Relaxed point defects in Ga3Te11Mo4 (P321)

Each is one defect in a periodic cell, named by the atoms that it adds and removes. Nearby atoms may have rearranged, and its site needn't be the most stable one. Unless it was free, the lattice is the bulk crystal's, which may come from another functional.

One interstitial Mo atom (Ga18Mo25Te66, charge +2), loosely relaxed in r2SCAN+rVV10:
109
Lattice="10.6064 6.1236 0 0 12.2472 0 0 0 23.3683" pbc="T T T"
Ga 2.357 4.085 1.223
Ga 5.893 6.12 1.224
Ga 2.359 8.169 1.225
Ga 9.429 8.159 1.226
Ga 5.896 10.206 1.224
Ga 2.351 12.247 1.227
Ga 9.426 12.248 1.224
Ga 5.892 14.288 1.223
Ga 9.432 16.336 1.228
Te 1.176 2.048 2.487
Te 4.717 4.079 2.483
Te 1.176 6.122 2.48
Te 8.244 6.118 2.493
Te 4.715 8.166 2.481
Te 1.184 10.204 2.495
Te 8.258 10.203 2.483
Te 4.709 12.24 2.48
Te 8.247 14.295 2.481
Te 6.923 4 6.176
Te 3.671 10.126 6.156
Te 10.601 10.37 6.172
Te 3.483 4.095 6.327
Te 5.309 7.103 6.327
Te 1.798 7.182 6.318
Te 7.08 10.219 6.328
Te 5.3 13.246 6.323
Te 1.815 13.281 6.349
Te 8.818 13.277 6.332
Te 10.571 16.287 6.349
Te 8.817 7.175 6.362
Mo 0.022 2.485 8.125
Mo 8.454 4.888 8.125
Mo 1.726 5.142 8.123
Mo 5.284 5.055 8.123
Mo 0.009 8.112 8.13
Mo 3.567 8.188 8.123
Mo 7.016 8.195 8.13
Mo 2.161 10.983 8.13
Mo 5.285 11.199 8.125
Mo 8.863 11.241 8.125
Mo 0.021 12.24 8.137
Mo 3.585 14.313 8.13
Mo 7.034 14.302 8.126
Te 1.813 1.055 9.935
Te 3.492 4.1 9.929
Te 5.301 7.109 9.93
Te 1.796 7.172 9.938
Te 8.802 7.165 9.92
Te 7.086 10.222 9.931
Te 5.298 13.238 9.937
Te 8.813 13.282 9.927
Te 10.585 16.277 9.934
Te 6.924 4.002 10.067
Te 3.677 10.123 10.088
Te 10.6 10.37 10.071
Te 1.779 5.099 13.449
Te 5.305 5.109 13.448
Te 0.002 8.16 13.44
Te 3.533 8.158 13.449
Te 7.072 8.164 13.439
Te 10.603 8.163 13.438
Te 1.772 11.23 13.438
Te 5.315 11.223 13.449
Te 8.841 11.233 13.448
Te 3.541 14.289 13.441
Te 7.069 14.283 13.448
Te 8.845 17.345 13.439
Mo 1.77 1.028 15.236
Mo 0.004 4.08 15.236
Mo 3.548 4.077 15.244
Mo 1.763 7.137 15.243
Mo 8.835 7.138 15.236
Mo 5.307 7.151 15.243
Mo 0.012 10.2 15.236
Mo 3.539 10.205 15.235
Mo 7.084 10.199 15.243
Mo 5.3 13.262 15.243
Mo 8.841 13.275 15.243
Mo 7.075 16.328 15.236
Te 1.776 5.09 17.04
Te 5.314 5.112 17.04
Te 3.525 8.165 17.039
Te 10.596 8.162 17.035
Te 1.777 11.237 17.034
Te 5.312 11.213 17.039
Te 8.85 11.236 17.04
Te 7.06 14.289 17.041
Te 8.85 17.338 17.034
Te 0.002 8.167 17.052
Te 7.076 8.162 17.052
Te 3.535 14.286 17.051
Te 1.186 2.041 20.919
Te 4.711 4.075 20.916
Te 1.175 6.131 20.919
Te 8.246 6.128 20.917
Te 4.723 8.165 20.918
Te 1.176 10.2 20.916
Te 8.248 10.198 20.917
Te 4.709 12.252 20.919
Te 8.257 14.29 20.92
Ga 2.357 4.087 22.165
Ga 5.891 6.121 22.165
Ga 2.361 8.167 22.166
Ga 9.43 8.163 22.167
Ga 5.895 10.21 22.165
Ga 2.354 12.246 22.167
Ga 9.426 12.246 22.165
Ga 5.894 14.288 22.164
Ga 9.431 16.335 22.168

One interstitial Mo atom (Ga18Mo25Te66, charge +4), loosely relaxed in r2SCAN+rVV10:
109
Lattice="10.6064 6.1236 0 0 12.2472 0 0 0 23.3683" pbc="T T T"
Ga 9.299 8.227 1.093
Ga 9.292 16.294 1.105
Ga 9.352 12.239 1.227
Ga 2.383 4.138 1.334
Ga 5.846 10.231 1.268
Ga 2.321 12.29 1.277
Ga 5.862 14.257 1.258
Ga 5.869 6.111 1.35
Ga 2.385 8.07 1.35
Te 0.946 2.014 2.54
Te 8.411 6.132 2.517
Te 8.202 10.205 2.513
Te 1.019 10.268 2.501
Te 8.22 14.297 2.506
Te 4.728 4.044 2.588
Te 1.088 6.102 2.574
Te 4.718 8.18 2.593
Te 4.642 12.246 2.553
Mo 0.169 12.221 4.225
Te 0.035 4.075 6.323
Te 3.559 4.092 6.345
Te 5.333 7.12 6.342
Te 8.96 7.089 6.306
Te 1.813 7.15 6.349
Te 3.562 10.193 6.341
Te 7.08 10.211 6.344
Te 0.012 10.292 6.328
Te 1.78 13.176 6.342
Te 5.371 13.281 6.346
Te 8.88 13.25 6.337
Te 7.108 16.327 6.337
Mo 0.049 2.042 8.14
Mo 1.781 5.098 8.143
Mo 5.339 5.089 8.148
Mo 7.115 8.148 8.113
Mo 0.029 8.18 8.123
Mo 5.314 11.229 8.144
Mo 8.877 11.207 8.135
Mo 3.574 14.291 8.121
Mo 7.127 14.293 8.15
Mo 3.584 8.165 8.15
Mo 1.808 11.189 8.18
Mo 8.851 17.351 8.164
Te 0.029 4.074 9.948
Te 3.555 4.076 9.935
Te 1.795 7.15 9.931
Te 5.358 7.135 9.937
Te 8.879 7.156 9.935
Te 7.098 10.19 9.921
Te 1.816 13.264 9.938
Te 5.339 13.273 9.936
Te 8.891 13.254 9.933
Te 0.017 10.197 9.959
Te 3.586 10.186 9.97
Te 7.097 16.32 9.962
Te 0.01 2.042 13.386
Te 1.782 5.105 13.386
Te 5.315 5.11 13.384
Te 0.016 8.166 13.382
Te 3.55 8.164 13.388
Te 7.087 8.168 13.387
Te 1.785 11.233 13.382
Te 5.32 11.224 13.384
Te 8.854 11.229 13.383
Te 3.548 14.294 13.383
Te 7.082 14.291 13.377
Te 8.855 17.353 13.381
Mo 1.78 1.028 15.176
Mo 0.016 4.085 15.174
Mo 3.555 4.082 15.177
Mo 1.777 7.142 15.177
Mo 8.85 7.14 15.179
Mo 5.32 7.151 15.179
Mo 0.024 10.206 15.172
Mo 3.552 10.207 15.174
Mo 7.091 10.206 15.178
Mo 5.315 13.266 15.171
Mo 8.853 13.274 15.171
Mo 7.085 16.332 15.169
Te 0.005 2.044 16.978
Te 1.784 5.099 16.981
Te 5.322 5.109 16.98
Te 0.011 8.168 16.984
Te 3.541 8.167 16.979
Te 7.085 8.168 16.99
Te 1.785 11.235 16.976
Te 5.32 11.224 16.979
Te 8.858 11.238 16.975
Te 3.55 14.29 16.985
Te 7.075 14.29 16.965
Te 8.856 17.341 16.972
Te 8.179 6.15 20.842
Te 8.136 10.266 20.833
Te 1.143 2.05 20.911
Te 1.14 10.185 20.938
Te 8.177 14.266 20.864
Te 4.674 4.091 21.041
Te 1.154 6.112 21.032
Te 4.61 12.251 20.96
Te 4.662 8.146 21.057
Ga 9.335 8.233 22.043
Ga 9.337 16.331 22.046
Ga 2.303 4.036 22.249
Ga 5.847 10.234 22.206
Ga 9.347 12.246 22.159
Ga 2.25 12.255 22.181
Ga 5.854 14.257 22.194
Ga 5.923 6.123 22.253
Ga 2.287 8.189 22.265

One interstitial Mo atom (Ga18Mo25Te66, charge -2), relaxed in r2SCAN+rVV10:
109
Lattice="10.6064 6.1236 0 0 12.2472 0 0 0 23.3683" pbc="T T T"
Mo 4.691 12.194 0.013
Ga 2.38 4.109 1.239
Ga 5.891 6.131 1.207
Ga 9.456 8.181 1.22
Ga 2.443 8.319 1.168
Ga 9.415 12.276 1.219
Ga 9.454 16.331 1.199
Ga 5.946 10.432 1.304
Ga 2.558 12.47 1.325
Ga 5.742 14.099 1.352
Te 8.258 6.122 2.44
Te 1.223 6.236 2.385
Te 4.797 8.228 2.422
Te 1.212 10.333 2.406
Te 4.736 4.097 2.486
Te 8.327 10.212 2.525
Te 8.236 14.319 2.452
Te 1.153 2.136 2.563
Te 4.723 12.2 3.039
Te 3.522 4.08 6.332
Te 7.072 4.083 6.313
Te 5.307 7.131 6.324
Te 1.775 7.154 6.33
Te 8.844 7.156 6.325
Te 3.535 10.203 6.32
Te 7.052 10.208 6.335
Te 10.605 10.208 6.32
Te 1.776 13.253 6.333
Te 8.844 13.258 6.327
Te 10.595 16.328 6.326
Te 5.312 13.285 6.373
Mo 0.005 2.043 8.126
Mo 3.524 2.046 8.143
Mo 1.761 5.107 8.128
Mo 5.304 5.095 8.126
Mo 8.829 5.109 8.123
Mo 3.545 8.167 8.13
Mo 7.066 8.161 8.128
Mo 1.766 11.214 8.13
Mo 5.288 11.221 8.139
Mo 8.836 11.223 8.129
Mo 7.093 14.302 8.139
Mo 10.601 14.289 8.128
Te -0.001 4.081 9.929
Te 3.53 4.089 9.933
Te 7.073 4.09 9.935
Te 1.769 7.149 9.927
Te 5.306 7.138 9.93
Te 8.841 7.147 9.927
Te 3.531 10.2 9.938
Te 7.068 10.203 9.93
Te 1.763 13.259 9.932
Te 5.307 13.273 9.933
Te 8.845 13.263 9.935
Te 10.597 16.33 9.927
Te 3.536 2.044 13.434
Te 1.777 5.099 13.443
Te 5.311 5.111 13.447
Te 0.005 8.166 13.442
Te 3.533 8.161 13.434
Te 7.076 8.157 13.428
Te 10.602 8.164 13.442
Te 1.77 11.231 13.434
Te 5.311 11.219 13.434
Te 8.85 11.231 13.437
Te 7.073 14.291 13.438
Te 8.847 17.345 13.442
Mo 1.773 1.025 15.238
Mo 0.007 4.083 15.242
Mo 3.546 4.079 15.242
Mo 1.769 7.141 15.243
Mo 8.833 7.134 15.242
Mo 5.308 7.162 15.242
Mo 0.016 10.205 15.244
Mo 3.532 10.199 15.229
Mo 7.094 10.188 15.229
Mo 5.3 13.269 15.231
Mo 8.841 13.276 15.24
Mo 7.081 16.329 15.242
Te 1.78 5.093 17.044
Te 5.313 5.118 17.04
Te 3.526 8.168 17.04
Te 10.598 8.16 17.037
Te 1.781 11.238 17.041
Te 5.319 11.21 16.997
Te 8.846 11.236 17.038
Te 3.54 14.288 17.047
Te 7.06 14.286 17.041
Te 8.851 17.337 17.043
Te 0.004 8.164 17.054
Te 7.077 8.165 17.058
Te 4.707 12.213 20.34
Te 4.738 8.093 20.841
Te 1.127 10.144 20.828
Te 1.207 1.964 20.915
Te 4.737 4.007 20.941
Te 8.25 6.116 20.917
Te 8.216 10.152 20.899
Te 8.216 14.26 20.924
Te 1.174 6.085 20.97
Ga 5.741 10.312 22.015
Ga 2.54 12.117 22.03
Ga 2.392 8.183 22.112
Ga 5.786 14.049 22.1
Ga 9.421 16.292 22.144
Ga 2.38 4.002 22.177
Ga 5.883 6.085 22.153
Ga 9.453 8.155 22.156
Ga 9.372 12.207 22.16

One interstitial Mo atom (Ga18Mo25Te66, charge -4), loosely relaxed in r2SCAN+rVV10:
109
Lattice="10.6064 6.1236 0 0 12.2472 0 0 0 23.3683" pbc="T T T"
Ga 9.409 8.053 1.104
Ga 6.104 14.645 1.136
Ga 2.577 4.079 1.224
Ga 6.116 5.729 1.17
Ga 2.344 8.221 1.23
Ga 5.876 10.234 1.186
Ga 2.372 12.25 1.173
Ga 9.353 12.366 1.175
Ga 9.026 16.393 1.226
Te 1.176 2.074 2.336
Te 1.162 6.102 2.326
Te 4.778 8.083 2.296
Te 8.288 10.191 2.313
Te 1.037 10.277 2.345
Te 4.773 12.39 2.304
Mo 7.049 16.238 2.831
Te 8.243 6.491 2.944
Te 8.443 14.007 3.105
Te 4.424 4.32 3.181
Te 7.085 16.309 6.127
Te 1.753 7.136 6.304
Te 5.296 7.107 6.307
Te 3.522 10.183 6.341
Te 7.052 10.177 6.308
Te 10.598 10.196 6.292
Te 1.77 13.245 6.316
Te 5.308 13.25 6.318
Te 10.6 16.304 6.306
Te 3.481 4.059 6.448
Te 8.871 7.138 6.436
Te 8.846 13.207 6.455
Mo 5.419 5.044 8.09
Mo 3.507 8.115 8.121
Mo 0.052 8.183 8.148
Mo 7.012 8.17 8.131
Mo 1.736 11.224 8.128
Mo 5.317 11.199 8.126
Mo 3.528 14.204 8.148
Mo 7.032 14.396 8.105
Mo 8.766 17.21 8.103
Mo 0.086 2.101 8.154
Mo 1.655 5.14 8.16
Mo 8.835 11.086 8.163
Te 3.543 4.076 9.868
Te 5.291 7.082 9.911
Te 8.843 7.099 9.856
Te 3.522 10.179 9.901
Te 5.329 13.252 9.927
Te 8.815 13.251 9.871
Te 10.58 16.324 9.942
Te 1.765 7.146 9.975
Te 7.035 10.165 9.964
Te 10.601 10.192 10.016
Te 1.772 13.237 9.967
Te 7.065 16.312 10.006
Te 1.777 5.087 13.421
Te 5.301 5.095 13.417
Te 3.526 8.147 13.422
Te 7.07 8.138 13.402
Te 10.598 8.144 13.425
Te 1.768 11.218 13.432
Te 5.309 11.209 13.429
Te 8.838 11.227 13.431
Te 3.54 14.281 13.398
Te 7.066 14.275 13.406
Te 10.604 14.271 13.386
Te 8.845 17.326 13.417
Mo 1.785 1.036 15.221
Mo 3.548 4.048 15.224
Mo 0.007 4.064 15.215
Mo 1.741 7.136 15.222
Mo 5.31 7.144 15.22
Mo 8.817 7.126 15.224
Mo 0.004 10.149 15.221
Mo 3.536 10.181 15.222
Mo 7.08 10.157 15.22
Mo 5.291 13.27 15.22
Mo 8.851 13.293 15.222
Mo 7.07 16.301 15.209
Te 1.776 5.078 17.015
Te 5.315 5.1 17.006
Te 3.517 8.143 17.018
Te 7.069 8.144 17.042
Te 10.59 8.147 17.011
Te 1.768 11.226 17.007
Te 5.317 11.202 17.005
Te 8.846 11.231 17.001
Te 3.539 14.276 17.045
Te 7.055 14.277 17.021
Te 8.845 17.311 17.006
Te 0 8.147 17.057
Te 8.25 6.183 20.723
Te 1.214 2.091 20.845
Te 4.732 4.127 20.775
Te 8.239 10.259 20.847
Te 4.71 12.283 20.833
Te 8.284 14.376 20.794
Te 1.188 6.165 20.876
Te 4.72 8.185 20.893
Te 1.16 10.234 20.872
Ga 9.418 8.172 22.037
Ga 2.43 4.126 22.138
Ga 5.945 6.142 22.115
Ga 5.89 10.251 22.127
Ga 2.355 12.283 22.114
Ga 9.407 12.343 22.099
Ga 5.909 14.335 22.076
Ga 9.404 16.442 22.147
Ga 2.344 8.206 22.164

One interstitial Mo atom (Ga18Mo25Te66, charge +1, atomic moments summing to 0.9 μB), loosely relaxed in r2SCAN+rVV10:
109
Lattice="10.6064 6.1236 0 0 12.2472 0 0 0 23.3683" pbc="T T T"
Ga 2.357 4.084 1.221
Ga 5.891 6.121 1.222
Ga 2.359 8.166 1.222
Ga 9.43 8.16 1.223
Ga 5.894 10.206 1.221
Ga 2.351 12.247 1.224
Ga 9.427 12.248 1.221
Ga 5.892 14.288 1.221
Ga 9.432 16.335 1.224
Te 1.177 2.047 2.484
Te 4.717 4.08 2.48
Te 1.176 6.121 2.476
Te 8.244 6.118 2.485
Te 4.714 8.166 2.478
Te 1.185 10.203 2.487
Te 8.257 10.203 2.477
Te 4.709 12.241 2.476
Te 8.247 14.295 2.476
Te 6.913 3.991 6.177
Te -0.001 4.263 6.174
Te 3.686 10.119 6.172
Te 3.472 4.091 6.325
Te 5.323 7.087 6.328
Te 1.801 7.196 6.321
Te 7.097 10.217 6.331
Te 5.292 13.239 6.326
Te 8.814 13.288 6.331
Te 8.82 7.178 6.362
Te 1.811 13.278 6.36
Te 10.569 16.29 6.358
Mo 0.016 2.492 8.124
Mo 8.441 4.889 8.125
Mo 5.276 5.033 8.122
Mo 1.719 5.16 8.122
Mo 0.002 8.115 8.128
Mo 3.593 8.186 8.121
Mo 7.027 8.191 8.129
Mo 2.153 10.986 8.128
Mo 5.298 11.182 8.124
Mo 8.876 11.26 8.125
Mo 0.008 12.244 8.139
Mo 3.581 14.312 8.129
Mo 7.017 14.301 8.126
Te 1.808 1.051 9.924
Te 3.48 4.096 9.927
Te 5.313 7.094 9.924
Te 1.801 7.186 9.929
Te 8.805 7.167 9.918
Te 7.104 10.221 9.927
Te 5.289 13.23 9.933
Te 8.808 13.294 9.927
Te 10.581 16.281 9.922
Te 6.911 3.992 10.065
Te -0.001 4.264 10.065
Te 3.69 10.115 10.069
Te 0.002 8.16 13.445
Te 7.072 8.164 13.444
Te 10.603 8.164 13.442
Te 1.773 11.229 13.441
Te 3.541 14.289 13.446
Te 8.845 17.344 13.443
Te 1.779 5.1 13.454
Te 5.305 5.109 13.452
Te 3.533 8.157 13.453
Te 5.316 11.222 13.454
Te 8.841 11.233 13.453
Te 7.068 14.282 13.453
Mo 1.77 1.027 15.241
Mo 0.004 4.081 15.242
Mo 8.835 7.138 15.242
Mo 5.308 7.152 15.25
Mo 0.013 10.2 15.241
Mo 3.539 10.205 15.241
Mo 7.084 10.199 15.25
Mo 5.299 13.261 15.25
Mo 7.074 16.328 15.242
Mo 3.548 4.077 15.25
Mo 1.764 7.138 15.25
Mo 8.841 13.276 15.25
Te 1.776 5.09 17.045
Te 5.314 5.113 17.045
Te 3.525 8.165 17.044
Te 10.596 8.162 17.038
Te 1.776 11.237 17.037
Te 5.312 11.212 17.044
Te 8.85 11.237 17.045
Te 7.059 14.289 17.046
Te 8.85 17.337 17.038
Te 0.002 8.167 17.056
Te 7.077 8.161 17.057
Te 3.534 14.286 17.055
Te 1.184 2.041 20.914
Te 4.711 4.076 20.911
Te 1.175 6.129 20.911
Te 8.247 6.127 20.912
Te 4.721 8.164 20.914
Te 1.176 10.201 20.911
Te 8.249 10.2 20.912
Te 4.71 12.251 20.913
Te 8.256 14.289 20.915
Ga 2.357 4.086 22.163
Ga 5.891 6.122 22.164
Ga 2.359 8.165 22.164
Ga 9.429 8.164 22.165
Ga 5.895 10.208 22.164
Ga 2.355 12.247 22.166
Ga 9.427 12.247 22.164
Ga 5.893 14.288 22.164
Ga 9.431 16.333 22.165

One interstitial Mo atom (Ga18Mo25Te66, charge -1, atomic moments summing to 0.7 μB), relaxed in r2SCAN+rVV10:
109
Lattice="10.6064 6.1236 0 0 12.2472 0 0 0 23.3683" pbc="T T T"
Mo 4.673 12.152 0.01
Ga 2.369 4.112 1.231
Ga 5.899 6.112 1.205
Ga 9.442 8.172 1.221
Ga 2.414 8.272 1.185
Ga 9.418 12.273 1.212
Ga 9.426 16.327 1.202
Ga 5.91 10.376 1.342
Ga 2.53 12.414 1.349
Ga 5.714 14.081 1.331
Te 1.202 6.205 2.41
Te 4.769 8.186 2.433
Te 1.189 10.289 2.412
Te 8.2 14.304 2.424
Te 1.154 2.12 2.538
Te 4.73 4.076 2.466
Te 8.254 6.12 2.456
Te 8.309 10.213 2.509
Te 4.708 12.198 3.033
Te 0 4.084 6.319
Te 3.521 4.08 6.329
Te 5.307 7.131 6.328
Te 1.775 7.154 6.326
Te 8.846 7.157 6.325
Te 3.534 10.201 6.324
Te 7.053 10.209 6.33
Te 1.777 13.256 6.331
Te 8.844 13.257 6.326
Te 7.072 16.328 6.316
Te 10.595 16.329 6.326
Te 5.312 13.285 6.368
Mo 0.006 2.043 8.125
Mo 3.527 2.047 8.14
Mo 1.762 5.11 8.127
Mo 5.3 5.092 8.125
Mo 8.83 5.111 8.122
Mo -0.001 8.163 8.125
Mo 3.54 8.164 8.129
Mo 7.071 8.165 8.126
Mo 1.765 11.219 8.128
Mo 5.293 11.225 8.136
Mo 8.834 11.221 8.126
Mo 7.089 14.296 8.136
Te -0.001 4.082 9.926
Te 3.529 4.088 9.932
Te 7.072 4.087 9.93
Te 1.769 7.148 9.927
Te 5.306 7.138 9.924
Te 8.841 7.148 9.925
Te 3.531 10.202 9.932
Te 7.068 10.204 9.929
Te 1.765 13.262 9.931
Te 5.307 13.273 9.932
Te 8.845 13.262 9.931
Te 10.598 16.33 9.923
Te 3.537 2.043 13.438
Te 1.777 5.097 13.444
Te 5.31 5.107 13.446
Te 0.005 8.163 13.444
Te 3.534 8.158 13.438
Te 7.076 8.157 13.437
Te 10.605 8.163 13.444
Te 1.77 11.231 13.437
Te 5.313 11.22 13.438
Te 8.852 11.232 13.438
Te 7.072 14.29 13.438
Te 8.847 17.343 13.445
Mo 1.773 1.024 15.241
Mo 0.007 4.083 15.242
Mo 3.547 4.079 15.244
Mo 1.768 7.136 15.245
Mo 8.837 7.134 15.243
Mo 5.306 7.154 15.244
Mo 0.015 10.202 15.245
Mo 3.533 10.2 15.229
Mo 7.097 10.195 15.23
Mo 5.303 13.27 15.233
Mo 8.84 13.275 15.242
Mo 7.077 16.327 15.243
Te 1.779 5.091 17.045
Te 5.313 5.115 17.044
Te 3.526 8.166 17.041
Te 10.598 8.161 17.038
Te 1.782 11.235 17.04
Te 5.32 11.208 16.997
Te 8.849 11.238 17.037
Te 3.541 14.288 17.048
Te 7.06 14.285 17.042
Te 8.852 17.336 17.041
Te 0.003 8.163 17.053
Te 7.077 8.164 17.051
Te 4.687 12.187 20.344
Te 1.184 2.037 20.891
Te 4.741 4.009 20.94
Te 1.207 6.128 20.947
Te 8.252 6.116 20.908
Te 4.771 8.144 20.898
Te 1.152 10.209 20.897
Te 8.291 10.173 20.866
Te 8.231 14.261 20.924
Ga 5.87 10.347 22.002
Ga 2.515 12.246 22.022
Ga 2.401 8.205 22.133
Ga 5.787 14.026 22.079
Ga 2.386 4.045 22.171
Ga 5.894 6.084 22.155
Ga 9.443 8.15 22.16
Ga 9.421 12.228 22.153
Ga 9.413 16.303 22.154

One interstitial Mo atom (Ga18Mo25Te66, charge -3, atomic moments summing to 0.7 μB), relaxed in r2SCAN+rVV10:
109
Lattice="10.6064 6.1236 0 0 12.2472 0 0 0 23.3683" pbc="T T T"
Ga 9.39 8.08 1.128
Ga 2.479 4.099 1.197
Ga 6.145 5.8 1.161
Ga 2.36 8.221 1.218
Ga 5.855 10.229 1.205
Ga 2.364 12.234 1.188
Ga 9.355 12.346 1.17
Ga 6.06 14.609 1.181
Ga 9.044 16.422 1.202
Te 1.164 2.073 2.33
Te 1.145 6.115 2.314
Te 4.77 8.084 2.317
Te 1.034 10.243 2.34
Te 8.279 10.206 2.315
Te 4.75 12.366 2.327
Mo 7.044 16.294 2.792
Te 4.361 4.279 3.037
Te 8.328 6.491 2.97
Te 8.439 13.998 3.014
Te 7.071 16.305 6.189
Te 1.76 7.131 6.307
Te 5.302 7.114 6.297
Te 3.528 10.179 6.34
Te 7.059 10.178 6.309
Te 10.599 10.191 6.308
Te 1.766 13.243 6.312
Te 5.303 13.252 6.309
Te 10.599 16.297 6.304
Te 3.488 4.061 6.433
Te 8.863 7.14 6.433
Te 8.861 13.209 6.428
Mo 5.389 5.071 8.102
Mo 3.523 8.106 8.124
Mo 0.05 8.17 8.15
Mo 7.014 8.17 8.137
Mo 1.735 11.221 8.125
Mo 5.323 11.21 8.123
Mo 3.523 14.206 8.145
Mo 7.041 14.34 8.11
Mo 8.788 17.236 8.109
Mo 0.075 2.077 8.158
Mo 1.676 5.131 8.161
Mo 8.831 11.116 8.162
Te 3.541 4.069 9.881
Te 5.296 7.094 9.931
Te 8.839 7.103 9.875
Te 3.528 10.179 9.896
Te 8.827 13.249 9.891
Te 5.321 13.251 9.93
Te 10.59 16.319 9.944
Te 1.772 7.143 9.976
Te 7.039 10.173 9.964
Te 10.599 10.19 10.001
Te 1.772 13.231 9.966
Te 7.065 16.303 9.975
Te 1.778 5.084 13.414
Te 5.305 5.093 13.409
Te 0 8.148 13.392
Te 3.528 8.146 13.417
Te 7.073 8.14 13.403
Te 10.599 8.144 13.424
Te 1.771 11.214 13.423
Te 5.31 11.204 13.42
Te 8.842 11.223 13.427
Te 3.542 14.279 13.405
Te 7.067 14.272 13.406
Te 8.845 17.324 13.409
Mo 0.013 4.069 15.216
Mo 3.547 4.059 15.22
Mo 1.748 7.125 15.217
Mo 5.312 7.139 15.217
Mo 8.82 7.115 15.221
Mo 0.005 10.165 15.217
Mo 3.54 10.185 15.218
Mo 7.078 10.167 15.217
Mo 1.783 13.27 15.218
Mo 5.296 13.252 15.216
Mo 8.851 13.281 15.219
Mo 7.076 16.308 15.208
Te 1.78 5.078 17.022
Te 5.317 5.098 17.011
Te 0.003 8.147 17.046
Te 3.521 8.144 17.014
Te 7.071 8.144 17.037
Te 10.593 8.144 17.01
Te 1.773 11.222 17.008
Te 5.316 11.198 17.01
Te 8.847 11.227 17.004
Te 3.542 14.275 17.035
Te 7.056 14.274 17.016
Te 8.847 17.31 17.014
Te 8.255 6.187 20.74
Te 4.753 4.125 20.809
Te 4.707 12.271 20.83
Te 8.268 14.38 20.811
Te 1.216 2.093 20.874
Te 1.182 6.152 20.905
Te 4.707 8.209 20.881
Te 1.181 10.243 20.857
Te 8.244 10.266 20.873
Ga 2.448 4.121 22.129
Ga 5.94 6.182 22.115
Ga 9.419 8.178 22.066
Ga 5.884 10.253 22.148
Ga 2.367 12.276 22.131
Ga 9.393 12.358 22.11
Ga 5.897 14.308 22.115
Ga 9.428 16.441 22.135
Ga 2.343 8.212 22.16

One interstitial Te atom (Ga18Mo24Te67, charge +2), loosely relaxed in r2SCAN+rVV10:
109
Lattice="10.6064 6.1236 0 0 12.2472 0 0 0 23.3683" pbc="T T T"
Ga 2.239 12.115 0.867
Ga 5.981 9.975 1.034
Ga 6.009 14.457 0.99
Ga 2.394 4.109 1.113
Ga 5.85 6.085 1.119
Ga 2.334 8.132 1.1
Ga 9.312 8.089 1.09
Ga 9.41 12.219 1.117
Ga 9.431 16.289 1.11
Te 4.77 12.252 1.884
Te 1.188 1.951 2.216
Te 4.714 4.042 2.418
Te 1.161 6.091 2.397
Te 8.21 6.062 2.382
Te 4.681 8.128 2.404
Te 1.188 10.19 2.369
Te 8.254 10.155 2.4
Te 8.249 14.27 2.406
Te 3.195 13.107 4.149
Te 0.001 4.11 6.421
Te 3.555 4.088 6.433
Te 7.098 4.111 6.43
Te 5.318 7.132 6.432
Te 8.842 7.165 6.423
Te 0.024 10.211 6.415
Te 3.55 10.166 6.44
Te 7.073 10.202 6.447
Te 8.86 13.279 6.416
Te 1.794 7.132 6.454
Te 5.292 13.238 6.481
Te 1.755 1.058 6.661
Mo 1.784 5.077 8.247
Mo 5.31 5.104 8.239
Mo 8.88 5.13 8.227
Mo 0 8.177 8.222
Mo 3.567 8.157 8.247
Mo 7.081 8.151 8.235
Mo 5.286 11.208 8.249
Mo 8.851 11.253 8.227
Mo 7.105 14.312 8.22
Mo 3.607 2.099 8.288
Mo 10.523 8.242 8.273
Mo 1.789 11.155 8.26
Te 1.768 1.033 10.027
Te 1.77 7.143 10.028
Te 7.085 10.207 10.033
Te 8.847 13.286 10.038
Te 7.106 16.345 10.03
Te 3.561 4.11 10.088
Te 5.325 7.14 10.055
Te 8.825 7.148 10.076
Te 0.005 10.194 10.056
Te 3.553 10.184 10.084
Te 10.598 10.251 10.08
Te 5.355 13.27 10.057
Te 0.002 2.046 13.478
Te 1.793 5.1 13.482
Te 5.323 5.116 13.483
Te 0.014 8.166 13.477
Te 3.538 8.164 13.478
Te 7.084 8.169 13.476
Te 1.781 11.241 13.476
Te 5.325 11.222 13.476
Te 8.854 11.241 13.482
Te 3.548 14.292 13.472
Te 7.077 14.296 13.479
Te 8.858 17.343 13.48
Mo 1.778 1.039 15.277
Mo 0.013 4.089 15.277
Mo 3.564 4.081 15.283
Mo 1.771 7.138 15.281
Mo 8.839 7.135 15.28
Mo 5.314 7.162 15.283
Mo 0.025 10.204 15.283
Mo 3.547 10.21 15.27
Mo 7.096 10.203 15.281
Mo 5.307 13.263 15.276
Mo 8.847 13.284 15.283
Mo 7.085 16.334 15.279
Te 1.79 5.093 17.073
Te 5.328 5.124 17.071
Te 0.01 8.164 17.092
Te 3.523 8.174 17.068
Te 7.083 8.168 17.091
Te 10.597 8.169 17.067
Te 5.322 11.212 17.066
Te 8.857 11.247 17.072
Te 1.791 11.251 17.069
Te 3.546 14.29 17.09
Te 7.058 14.293 17.07
Te 8.859 17.338 17.075
Te 1.16 2.048 20.743
Te 4.666 4.094 20.748
Te 1.123 10.101 20.697
Te 8.288 14.251 20.736
Te 1.157 6.086 20.824
Te 8.23 6.086 20.817
Te 4.696 8.123 20.769
Te 8.258 10.163 20.793
Te 4.733 12.242 20.796
Ga 2.295 12.174 21.839
Ga 5.928 14.344 21.95
Ga 2.346 4.047 22.049
Ga 2.342 8.137 22.04
Ga 9.438 8.123 22.01
Ga 5.885 10.157 21.979
Ga 9.422 16.28 22.043
Ga 5.862 6.102 22.051
Ga 9.405 12.226 22.056
